Relaxed structures from a DFT study of atomic H adsorbed on Ir(111) precovered with 5.8 CH3C per nm²

They can include metastable forms and reference structures, such as a clean host or a free molecule. Learned potentials proposed many of the starting structures, and made any amorphous part.

A slab (C12H19Ir96), relaxed in rev-vdW-DF2 with the first 64 atoms held:
127
Lattice="10.9144 0 0 -5.4572 9.4522 0 0 0 27.5" pbc="T T F"
Ir 1.364 0.788 6
Ir 4.093 0.788 6
Ir 6.822 0.788 6
Ir 9.55 0.788 6
Ir 0 3.151 6
Ir 2.729 3.151 6
Ir 5.457 3.151 6
Ir 8.186 3.151 6
Ir -1.364 5.514 6
Ir 1.364 5.514 6
Ir 4.093 5.514 6
Ir 6.822 5.514 6
Ir -2.729 7.877 6
Ir 0 7.877 6
Ir 2.729 7.877 6
Ir 5.457 7.877 6
Ir 0 0 8.228
Ir 2.729 0 8.228
Ir 5.457 0 8.228
Ir 8.186 0 8.228
Ir -1.364 2.363 8.228
Ir 1.364 2.363 8.228
Ir 4.093 2.363 8.228
Ir 6.822 2.363 8.228
Ir -2.729 4.726 8.228
Ir 0 4.726 8.228
Ir 2.729 4.726 8.228
Ir 5.457 4.726 8.228
Ir -4.093 7.089 8.228
Ir -1.364 7.089 8.228
Ir 1.364 7.089 8.228
Ir 4.093 7.089 8.228
Ir 0 1.575 10.456
Ir 2.729 1.575 10.456
Ir 5.457 1.575 10.456
Ir 8.186 1.575 10.456
Ir -1.364 3.938 10.456
Ir 1.364 3.938 10.456
Ir 4.093 3.938 10.456
Ir 6.822 3.938 10.456
Ir -2.729 6.301 10.456
Ir 0 6.301 10.456
Ir 2.729 6.301 10.456
Ir 5.457 6.301 10.456
Ir -4.093 8.665 10.456
Ir -1.364 8.665 10.456
Ir 1.364 8.665 10.456
Ir 4.093 8.665 10.456
Ir 1.364 0.788 12.684
Ir 4.093 0.788 12.684
Ir 6.822 0.788 12.684
Ir 9.55 0.788 12.684
Ir 0 3.151 12.684
Ir 2.729 3.151 12.684
Ir 5.457 3.151 12.684
Ir 8.186 3.151 12.684
Ir -1.364 5.514 12.684
Ir 1.364 5.514 12.684
Ir 4.093 5.514 12.684
Ir 6.822 5.514 12.684
Ir -2.729 7.877 12.684
Ir 0 7.877 12.684
Ir 2.729 7.877 12.684
Ir 5.457 7.877 12.684
Ir 2.728 0.007 14.874
Ir 8.184 0.001 14.901
Ir -1.365 2.364 14.901
Ir 1.369 2.368 14.879
Ir 4.095 2.363 14.916
Ir 6.823 2.362 14.919
Ir -2.724 4.726 14.871
Ir -0.003 4.72 14.898
Ir 2.737 4.721 14.898
Ir 5.458 4.724 14.916
Ir -1.339 7.074 14.935
Ir 1.368 7.095 14.898
Ir 4.091 7.083 14.878
Ir 6.815 7.086 14.874
Ir -5.45 9.448 14.926
Ir 0.002 9.448 14.871
Ir 2.691 1.551 17.147
Ir -1.376 3.963 17.132
Ir 0.065 6.264 17.142
Ir 5.46 6.346 17.147
Ir -4.001 8.612 17.069
Ir 1.337 8.663 17.132
Ir 8.264 1.53 17.151
Ir 4.143 3.909 17.177
Ir 1.382 3.954 17.154
Ir -2.745 6.324 17.158
Ir 2.724 6.278 17.153
Ir -1.391 8.667 17.158
Ir -0.003 1.57 17.267
Ir 5.472 1.579 17.25
Ir 6.825 3.924 17.25
Ir 4.096 8.67 17.267
C 1.429 2.409 18.46
C 5.437 3.162 18.539
C -2.659 4.775 18.453
C 4.085 7.01 18.46
C -0.008 9.367 18.453
C 9.525 0.802 18.551
H 0.097 6.246 18.748
C 1.521 2.497 19.945
C -2.54 4.864 19.936
C 4.056 6.887 19.945
C -0.026 9.22 19.936
C 9.432 0.855 20.034
C 5.412 3.177 20.026
H 2.402 3.09 20.235
H -1.591 5.355 20.208
H 3.983 5.827 20.235
H 0.024 8.152 20.208
H 4.506 0.191 20.361
H 6.291 0.286 20.393
H 8.514 0.354 20.382
H 1.606 1.492 20.393
H 9.407 1.901 20.382
H 4.517 2.661 20.41
H 6.3 2.664 20.433
H 0.628 2.995 20.36
H 8.356 3.86 20.392
H 5.412 4.209 20.41
H 7.544 5.453 20.361
H 4.969 7.315 20.393
H 3.179 7.41 20.361
H 10.295 0.358 20.506

A slab (C12H19Ir96), relaxed in rev-vdW-DF2 with the first 64 atoms held:
127
Lattice="10.9144 0 0 -5.4572 9.4522 0 0 0 27.5" pbc="T T F"
Ir 1.364 0.788 6
Ir 4.093 0.788 6
Ir 6.822 0.788 6
Ir 9.55 0.788 6
Ir 0 3.151 6
Ir 2.729 3.151 6
Ir 5.457 3.151 6
Ir 8.186 3.151 6
Ir -1.364 5.514 6
Ir 1.364 5.514 6
Ir 4.093 5.514 6
Ir 6.822 5.514 6
Ir -2.729 7.877 6
Ir 0 7.877 6
Ir 2.729 7.877 6
Ir 5.457 7.877 6
Ir 0 0 8.228
Ir 2.729 0 8.228
Ir 5.457 0 8.228
Ir 8.186 0 8.228
Ir -1.364 2.363 8.228
Ir 1.364 2.363 8.228
Ir 4.093 2.363 8.228
Ir 6.822 2.363 8.228
Ir -2.729 4.726 8.228
Ir 0 4.726 8.228
Ir 2.729 4.726 8.228
Ir 5.457 4.726 8.228
Ir -4.093 7.089 8.228
Ir -1.364 7.089 8.228
Ir 1.364 7.089 8.228
Ir 4.093 7.089 8.228
Ir 0 1.575 10.456
Ir 2.729 1.575 10.456
Ir 5.457 1.575 10.456
Ir 8.186 1.575 10.456
Ir -1.364 3.938 10.456
Ir 1.364 3.938 10.456
Ir 4.093 3.938 10.456
Ir 6.822 3.938 10.456
Ir -2.729 6.301 10.456
Ir 0 6.301 10.456
Ir 2.729 6.301 10.456
Ir 5.457 6.301 10.456
Ir -4.093 8.665 10.456
Ir -1.364 8.665 10.456
Ir 1.364 8.665 10.456
Ir 4.093 8.665 10.456
Ir 1.364 0.788 12.684
Ir 4.093 0.788 12.684
Ir 6.822 0.788 12.684
Ir 9.55 0.788 12.684
Ir 0 3.151 12.684
Ir 2.729 3.151 12.684
Ir 5.457 3.151 12.684
Ir 8.186 3.151 12.684
Ir -1.364 5.514 12.684
Ir 1.364 5.514 12.684
Ir 4.093 5.514 12.684
Ir 6.822 5.514 12.684
Ir -2.729 7.877 12.684
Ir 0 7.877 12.684
Ir 2.729 7.877 12.684
Ir 5.457 7.877 12.684
Ir 0.005 -0.001 14.872
Ir 2.726 0.003 14.898
Ir 8.182 0.011 14.873
Ir -1.364 2.362 14.913
Ir 1.366 2.362 14.917
Ir 4.089 2.364 14.898
Ir 6.83 2.366 14.884
Ir -2.72 4.721 14.916
Ir 0.001 4.726 14.913
Ir 2.732 4.722 14.872
Ir 5.46 4.716 14.894
Ir -4.082 7.092 14.894
Ir -1.363 7.08 14.884
Ir 1.353 7.087 14.873
Ir 4.11 7.079 14.919
Ir 0.002 9.451 14.93
Ir 2.802 1.533 17.145
Ir 8.143 1.554 17.147
Ir 4.079 3.972 17.142
Ir -0.003 6.349 17.147
Ir 5.483 6.286 17.055
Ir 1.451 8.614 17.069
Ir -4.129 8.66 17.142
Ir -1.289 3.895 17.155
Ir 6.818 3.947 17.203
Ir -2.738 6.3 17.203
Ir 2.714 6.331 17.16
Ir 4.06 8.662 17.16
Ir 0.012 1.576 17.256
Ir 5.45 1.574 17.268
Ir 1.37 3.928 17.256
Ir -1.367 8.671 17.268
H 7.417 5.169 18.382
C 4.059 0.807 18.548
C 6.879 2.371 18.485
C -0.011 3.157 18.544
C 2.798 4.784 18.458
C -1.342 7.036 18.485
C 5.442 9.363 18.458
C 2.919 4.883 19.942
C 5.417 9.209 19.941
C 3.956 0.867 20.03
C 6.977 2.407 19.971
C -0.044 3.176 20.031
C -1.324 6.933 19.971
H 3.866 5.382 20.208
H 5.46 8.14 20.209
H 7.867 2.98 20.278
H -1.375 5.876 20.278
H 9.948 0.182 20.364
H 0.82 0.268 20.406
H 3.037 0.367 20.375
H 7.056 1.388 20.386
H 3.928 1.914 20.374
H -0.94 2.662 20.413
H 0.841 2.665 20.446
H 6.093 2.9 20.408
H 2.908 3.883 20.407
H -0.046 4.21 20.412
H 2.088 5.472 20.364
H -0.401 7.375 20.385
H -2.192 7.453 20.409
H 4.816 0.372 20.511

A slab (C12H19Ir96), relaxed in rev-vdW-DF2 with the first 64 atoms held:
127
Lattice="10.9144 0 0 -5.4572 9.4522 0 0 0 27.5" pbc="T T F"
Ir 1.364 0.788 6
Ir 4.093 0.788 6
Ir 6.822 0.788 6
Ir 9.55 0.788 6
Ir 0 3.151 6
Ir 2.729 3.151 6
Ir 5.457 3.151 6
Ir 8.186 3.151 6
Ir -1.364 5.514 6
Ir 1.364 5.514 6
Ir 4.093 5.514 6
Ir 6.822 5.514 6
Ir -2.729 7.877 6
Ir 0 7.877 6
Ir 2.729 7.877 6
Ir 5.457 7.877 6
Ir 0 0 8.228
Ir 2.729 0 8.228
Ir 5.457 0 8.228
Ir 8.186 0 8.228
Ir -1.364 2.363 8.228
Ir 1.364 2.363 8.228
Ir 4.093 2.363 8.228
Ir 6.822 2.363 8.228
Ir -2.729 4.726 8.228
Ir 0 4.726 8.228
Ir 2.729 4.726 8.228
Ir 5.457 4.726 8.228
Ir -4.093 7.089 8.228
Ir -1.364 7.089 8.228
Ir 1.364 7.089 8.228
Ir 4.093 7.089 8.228
Ir 0 1.575 10.456
Ir 2.729 1.575 10.456
Ir 5.457 1.575 10.456
Ir 8.186 1.575 10.456
Ir -1.364 3.938 10.456
Ir 1.364 3.938 10.456
Ir 4.093 3.938 10.456
Ir 6.822 3.938 10.456
Ir -2.729 6.301 10.456
Ir 0 6.301 10.456
Ir 2.729 6.301 10.456
Ir 5.457 6.301 10.456
Ir -4.093 8.665 10.456
Ir -1.364 8.665 10.456
Ir 1.364 8.665 10.456
Ir 4.093 8.665 10.456
Ir 1.364 0.788 12.684
Ir 4.093 0.788 12.684
Ir 6.822 0.788 12.684
Ir 9.55 0.788 12.684
Ir 0 3.151 12.684
Ir 2.729 3.151 12.684
Ir 5.457 3.151 12.684
Ir 8.186 3.151 12.684
Ir -1.364 5.514 12.684
Ir 1.364 5.514 12.684
Ir 4.093 5.514 12.684
Ir 6.822 5.514 12.684
Ir -2.729 7.877 12.684
Ir 0 7.877 12.684
Ir 2.729 7.877 12.684
Ir 5.457 7.877 12.684
Ir 5.468 0 14.884
Ir 8.191 0.002 14.913
Ir 10.906 0.001 14.882
Ir 1.367 2.35 14.873
Ir -1.362 2.359 14.913
Ir 4.101 2.351 14.874
Ir 6.829 2.36 14.915
Ir 0.002 4.726 14.873
Ir 2.73 4.739 14.914
Ir 5.458 4.729 14.875
Ir 8.187 4.721 14.912
Ir -4.082 7.084 14.902
Ir -1.363 7.082 14.9
Ir 1.367 7.092 14.894
Ir 4.1 7.093 14.895
Ir -2.727 9.447 14.927
Ir 5.427 1.527 17.148
Ir 8.198 1.642 17.148
Ir 2.739 1.653 17.066
Ir 0.038 6.248 17.144
Ir 2.741 6.31 17.053
Ir 5.444 6.255 17.144
Ir -2.713 6.364 17.14
Ir 0.053 1.526 17.151
Ir 1.392 3.889 17.164
Ir 4.085 3.894 17.163
Ir 1.382 8.637 17.206
Ir 4.099 8.64 17.211
Ir -1.359 3.927 17.261
Ir 6.839 3.929 17.26
Ir -4.075 8.638 17.275
Ir -1.36 8.639 17.268
H 2.733 8.543 18.388
C 5.505 0.025 18.486
C 10.891 0.026 18.494
C 8.195 3.113 18.545
C 0.096 4.734 18.463
C 5.385 4.738 18.462
C -2.718 7.81 18.55
C 0.246 4.785 19.946
C 5.239 4.792 19.945
C 5.591 0.085 19.972
C 10.81 0.088 19.98
C 8.195 3.07 20.032
C -2.716 7.687 20.032
H 1.153 5.352 20.212
H 4.335 5.363 20.212
H 6.535 0.563 20.278
H 9.867 0.567 20.287
H 0.737 0.669 20.396
H 4.751 0.664 20.392
H 9.089 2.549 20.41
H 7.301 2.551 20.412
H 0.339 3.768 20.365
H 5.145 3.777 20.366
H 8.197 4.091 20.449
H -0.623 5.275 20.415
H 6.111 5.282 20.411
H -3.608 7.139 20.375
H -1.823 7.138 20.372
H 0.115 8.523 20.404
H 5.373 8.527 20.414
H -2.714 8.678 20.517

A slab (C12H19Ir96), relaxed in rev-vdW-DF2 with the first 64 atoms held:
127
Lattice="10.9144 0 0 -5.4572 9.4522 0 0 0 27.5" pbc="T T F"
Ir 1.364 0.788 6
Ir 4.093 0.788 6
Ir 6.822 0.788 6
Ir 9.55 0.788 6
Ir 0 3.151 6
Ir 2.729 3.151 6
Ir 5.457 3.151 6
Ir 8.186 3.151 6
Ir -1.364 5.514 6
Ir 1.364 5.514 6
Ir 4.093 5.514 6
Ir 6.822 5.514 6
Ir -2.729 7.877 6
Ir 0 7.877 6
Ir 2.729 7.877 6
Ir 5.457 7.877 6
Ir 0 0 8.228
Ir 2.729 0 8.228
Ir 5.457 0 8.228
Ir 8.186 0 8.228
Ir -1.364 2.363 8.228
Ir 1.364 2.363 8.228
Ir 4.093 2.363 8.228
Ir 6.822 2.363 8.228
Ir -2.729 4.726 8.228
Ir 0 4.726 8.228
Ir 2.729 4.726 8.228
Ir 5.457 4.726 8.228
Ir -4.093 7.089 8.228
Ir -1.364 7.089 8.228
Ir 1.364 7.089 8.228
Ir 4.093 7.089 8.228
Ir 0 1.575 10.456
Ir 2.729 1.575 10.456
Ir 5.457 1.575 10.456
Ir 8.186 1.575 10.456
Ir -1.364 3.938 10.456
Ir 1.364 3.938 10.456
Ir 4.093 3.938 10.456
Ir 6.822 3.938 10.456
Ir -2.729 6.301 10.456
Ir 0 6.301 10.456
Ir 2.729 6.301 10.456
Ir 5.457 6.301 10.456
Ir -4.093 8.665 10.456
Ir -1.364 8.665 10.456
Ir 1.364 8.665 10.456
Ir 4.093 8.665 10.456
Ir 1.364 0.788 12.684
Ir 4.093 0.788 12.684
Ir 6.822 0.788 12.684
Ir 9.55 0.788 12.684
Ir 0 3.151 12.684
Ir 2.729 3.151 12.684
Ir 5.457 3.151 12.684
Ir 8.186 3.151 12.684
Ir -1.364 5.514 12.684
Ir 1.364 5.514 12.684
Ir 4.093 5.514 12.684
Ir 6.822 5.514 12.684
Ir -2.729 7.877 12.684
Ir 0 7.877 12.684
Ir 2.729 7.877 12.684
Ir 5.457 7.877 12.684
Ir 8.188 0.001 14.909
Ir 1.367 2.361 14.936
Ir 4.091 2.371 14.88
Ir 6.827 2.365 14.885
Ir 9.549 2.36 14.904
Ir -2.72 4.721 14.908
Ir 0.002 4.728 14.904
Ir 2.735 4.721 14.87
Ir 5.456 4.724 14.887
Ir -4.091 7.091 14.887
Ir -1.363 7.083 14.885
Ir 1.364 7.087 14.909
Ir 4.097 7.087 14.935
Ir -5.45 9.449 14.87
Ir -2.736 9.449 14.88
Ir 0.01 9.446 14.898
Ir 2.812 1.527 17.072
Ir -1.289 3.895 17.142
Ir 4.066 3.947 17.121
Ir 5.506 6.274 17.059
Ir -4.114 8.684 17.121
Ir 5.424 1.56 17.158
Ir 8.154 1.593 17.155
Ir 6.809 3.962 17.208
Ir -2.755 6.301 17.208
Ir -0.031 6.32 17.155
Ir 1.412 8.637 17.17
Ir -1.368 8.701 17.158
Ir 0.005 1.576 17.275
Ir 1.366 3.934 17.275
Ir 2.731 6.305 17.272
Ir 4.091 8.661 17.272
C 6.79 2.337 18.432
H 7.443 5.154 18.403
C -1.358 7.13 18.432
C -0.031 3.168 18.549
C 2.813 4.678 18.511
C 2.692 7.898 18.548
C -5.373 9.403 18.511
C 6.739 2.325 19.924
C -1.37 7.179 19.924
C -0.142 3.232 20.031
C 2.987 4.576 19.986
C 2.603 7.949 20.032
C -5.197 9.303 19.985
H 1.202 0.341 20.288
H 6.699 1.29 20.303
H 7.625 2.827 20.348
H 5.84 2.855 20.279
H 3.033 3.516 20.288
H 3.93 5.06 20.291
H -1.36 6.161 20.348
H -2.279 7.692 20.281
H -0.495 7.733 20.301
H 5.77 8.245 20.29
H -1.065 2.735 20.37
H -0.171 4.281 20.371
H 1.687 7.445 20.382
H 2.578 8.993 20.383
H 10.343 0.329 20.528
H 0.713 2.737 20.519
H 2.156 5.057 20.528
H 3.467 7.451 20.501

A slab (C12H19Ir96), relaxed in rev-vdW-DF2 with the first 64 atoms held:
127
Lattice="10.9144 0 0 -5.4572 9.4522 0 0 0 27.5" pbc="T T F"
Ir 1.364 0.788 6
Ir 4.093 0.788 6
Ir 6.822 0.788 6
Ir 9.55 0.788 6
Ir 0 3.151 6
Ir 2.729 3.151 6
Ir 5.457 3.151 6
Ir 8.186 3.151 6
Ir -1.364 5.514 6
Ir 1.364 5.514 6
Ir 4.093 5.514 6
Ir 6.822 5.514 6
Ir -2.729 7.877 6
Ir 0 7.877 6
Ir 2.729 7.877 6
Ir 5.457 7.877 6
Ir 0 0 8.228
Ir 2.729 0 8.228
Ir 5.457 0 8.228
Ir 8.186 0 8.228
Ir -1.364 2.363 8.228
Ir 1.364 2.363 8.228
Ir 4.093 2.363 8.228
Ir 6.822 2.363 8.228
Ir -2.729 4.726 8.228
Ir 0 4.726 8.228
Ir 2.729 4.726 8.228
Ir 5.457 4.726 8.228
Ir -4.093 7.089 8.228
Ir -1.364 7.089 8.228
Ir 1.364 7.089 8.228
Ir 4.093 7.089 8.228
Ir 0 1.575 10.456
Ir 2.729 1.575 10.456
Ir 5.457 1.575 10.456
Ir 8.186 1.575 10.456
Ir -1.364 3.938 10.456
Ir 1.364 3.938 10.456
Ir 4.093 3.938 10.456
Ir 6.822 3.938 10.456
Ir -2.729 6.301 10.456
Ir 0 6.301 10.456
Ir 2.729 6.301 10.456
Ir 5.457 6.301 10.456
Ir -4.093 8.665 10.456
Ir -1.364 8.665 10.456
Ir 1.364 8.665 10.456
Ir 4.093 8.665 10.456
Ir 1.364 0.788 12.684
Ir 4.093 0.788 12.684
Ir 6.822 0.788 12.684
Ir 9.55 0.788 12.684
Ir 0 3.151 12.684
Ir 2.729 3.151 12.684
Ir 5.457 3.151 12.684
Ir 8.186 3.151 12.684
Ir -1.364 5.514 12.684
Ir 1.364 5.514 12.684
Ir 4.093 5.514 12.684
Ir 6.822 5.514 12.684
Ir -2.729 7.877 12.684
Ir 0 7.877 12.684
Ir 2.729 7.877 12.684
Ir 5.457 7.877 12.684
Ir 2.731 0 14.923
Ir 8.188 0.001 14.903
Ir -1.362 2.36 14.916
Ir 1.369 2.352 14.874
Ir 4.105 2.354 14.878
Ir 6.831 2.358 14.915
Ir 0.003 4.726 14.87
Ir 2.73 4.744 14.922
Ir 5.457 4.729 14.875
Ir 8.187 4.719 14.915
Ir -4.079 7.083 14.902
Ir -1.364 7.084 14.899
Ir 1.365 7.089 14.903
Ir 4.1 7.085 14.887
Ir 5.448 9.45 14.878
Ir 0.01 9.45 14.884
Ir 5.435 1.524 17.146
Ir 2.744 1.656 17.067
Ir 0.02 6.237 17.126
Ir 2.752 6.336 17.094
Ir 5.449 6.26 17.14
Ir -2.712 6.368 17.14
Ir 4.12 8.656 17.144
Ir 0.056 1.535 17.159
Ir 8.204 1.621 17.166
Ir 1.393 3.89 17.162
Ir 4.086 3.904 17.161
Ir 1.398 8.651 17.214
Ir -1.36 3.923 17.26
Ir 6.841 3.925 17.259
Ir -4.068 8.643 17.274
Ir -1.362 8.645 17.272
H 2.111 7.603 18.387
C 5.506 0.033 18.491
C 10.871 0.016 18.476
C 8.194 3.104 18.544
C 0.091 4.733 18.461
C 5.391 4.741 18.46
C -2.718 7.815 18.553
C 0.239 4.798 19.943
C 5.25 4.798 19.943
C 10.741 0.041 19.96
C 5.584 0.094 19.977
C 8.198 3.068 20.031
C -2.724 7.703 20.035
H 9.781 0.5 20.246
H 1.141 5.377 20.205
H 4.349 5.375 20.211
H 6.526 0.574 20.285
H 0.645 0.622 20.418
H 4.742 0.673 20.392
H 9.091 2.545 20.409
H 7.303 2.554 20.415
H 0.341 3.786 20.371
H 5.15 3.784 20.365
H 8.204 4.091 20.444
H -0.635 5.285 20.407
H 6.126 5.282 20.406
H -3.617 7.154 20.377
H -1.831 7.161 20.387
H 0.108 8.532 20.411
H 5.304 8.47 20.369
H -2.731 8.698 20.511
